Relaxed point defects in YSi2 (Cmcm)

Each is one defect in a periodic cell, named by the atoms that it adds and removes. Nearby atoms may have rearranged, and its site needn't be the most stable one. Unless it was free, the lattice is the bulk crystal's, which may come from another functional.

One Y vacancy (Si36Y17), relaxed in r2SCAN:
53
Lattice="-5.7349 -8.4293 0 0 -16.8586 0 0 0 11.2992" pbc="T T T"
Si -3.653 -21.011 0.834
Si -2.081 -12.582 0.834
Si 0 -4.375 0.825
Si -1.814 -17.56 0.927
Y -3.74 -15.113 0.922
Si 0 -9.17 0.912
Si -3.921 -9.13 0.927
Y -1.995 -6.684 0.922
Si -3.701 -12.671 2.7
Si -2.034 -4.242 2.7
Y -3.761 -18.65 2.802
Si -1.641 -16.14 2.758
Y -1.974 -10.221 2.802
Si 0 -7.779 2.783
Si -4.093 -7.711 2.758
Y 0 -1.993 2.838
Y -3.783 -15.107 4.638
Si 0 -11.653 4.634
Y -1.951 -6.677 4.638
Si -3.5 -21.08 4.675
Si -1.83 -17.488 4.672
Si -2.234 -12.651 4.675
Si -3.904 -9.059 4.672
Si 0 -9.139 4.686
Y 0 -14.845 4.755
Si 0 -4.356 4.856
Y -3.764 -18.625 6.589
Si -1.862 -16.123 6.574
Si -3.828 -12.615 6.568
Y -1.971 -10.195 6.589
Si 0 -7.772 6.584
Si -3.872 -7.693 6.574
Si -1.906 -4.186 6.568
Y 0 -1.844 6.585
Si 0 -12.527 6.91
Si -3.62 -21.077 8.333
Si -2.114 -12.647 8.333
Si 0 -4.32 8.368
Si -1.839 -17.465 8.486
Y -3.794 -15.077 8.489
Y 0 -14.913 8.473
Si 0 -9.149 8.475
Si -3.895 -9.036 8.486
Y -1.94 -6.648 8.489
Y -3.752 -18.653 10.334
Y -1.982 -10.223 10.334
Y 0 -1.935 10.304
Si -1.703 -16.127 10.41
Si -3.765 -12.669 10.378
Si -4.031 -7.697 10.41
Si 0 -7.748 10.362
Si -1.969 -4.239 10.378
Si 0 -13.352 11.2

One Si vacancy (Si35Y18), relaxed in r2SCAN:
53
Lattice="-5.7349 -8.4293 0 0 -16.8586 0 0 0 11.2992" pbc="T T T"
Y -5.708 -23.508 0.921
Si -1.909 -17.559 0.931
Si -5.715 -17.5 0.935
Si -1.565 -12.684 0.928
Si -3.778 -11.739 0.924
Si -3.838 -9.207 0.938
Y -1.965 -6.642 0.924
Si -3.682 -21.117 0.984
Y -3.736 -14.969 1.001
Y -3.823 -18.669 2.823
Si -1.893 -16.183 2.821
Si -5.707 -16.117 2.805
Si -0.013 -12.596 2.849
Y -1.862 -10.219 2.845
Si -3.838 -7.814 2.814
Si -2.08 -4.195 2.922
Y -0.028 -1.846 2.856
Si -3.814 -12.601 3.153
Si -0.135 -4.293 4.529
Si -3.773 -21.151 4.644
Y -5.73 -23.468 4.712
Si -5.708 -17.5 4.694
Si -1.923 -17.544 4.706
Y -3.818 -15.035 4.728
Si -1.857 -12.669 4.695
Si -3.839 -9.161 4.71
Y -1.932 -6.651 4.703
Y -3.838 -18.688 6.572
Si -5.723 -16.156 6.591
Si -1.911 -16.183 6.591
Si -0.044 -12.579 6.631
Y -1.878 -10.216 6.593
Si -3.848 -7.798 6.597
Si -1.979 -4.182 6.61
Y -0.023 -1.853 6.574
Si -3.73 -12.549 6.767
Si -0.165 -4.322 8.248
Si -1.764 -12.703 8.318
Si -3.801 -21.17 8.413
Y -3.812 -15.013 8.434
Y -5.732 -23.503 8.463
Si -5.695 -17.483 8.492
Si -1.929 -17.549 8.474
Si -3.847 -9.203 8.471
Y -1.934 -6.668 8.476
Si -0.117 -12.601 10.241
Si -2.134 -4.215 10.198
Y -1.849 -10.234 10.349
Y -0.055 -1.943 10.312
Y -3.835 -18.684 10.362
Si -1.925 -16.175 10.356
Si -5.673 -16.091 10.381
Si -3.849 -7.853 10.358
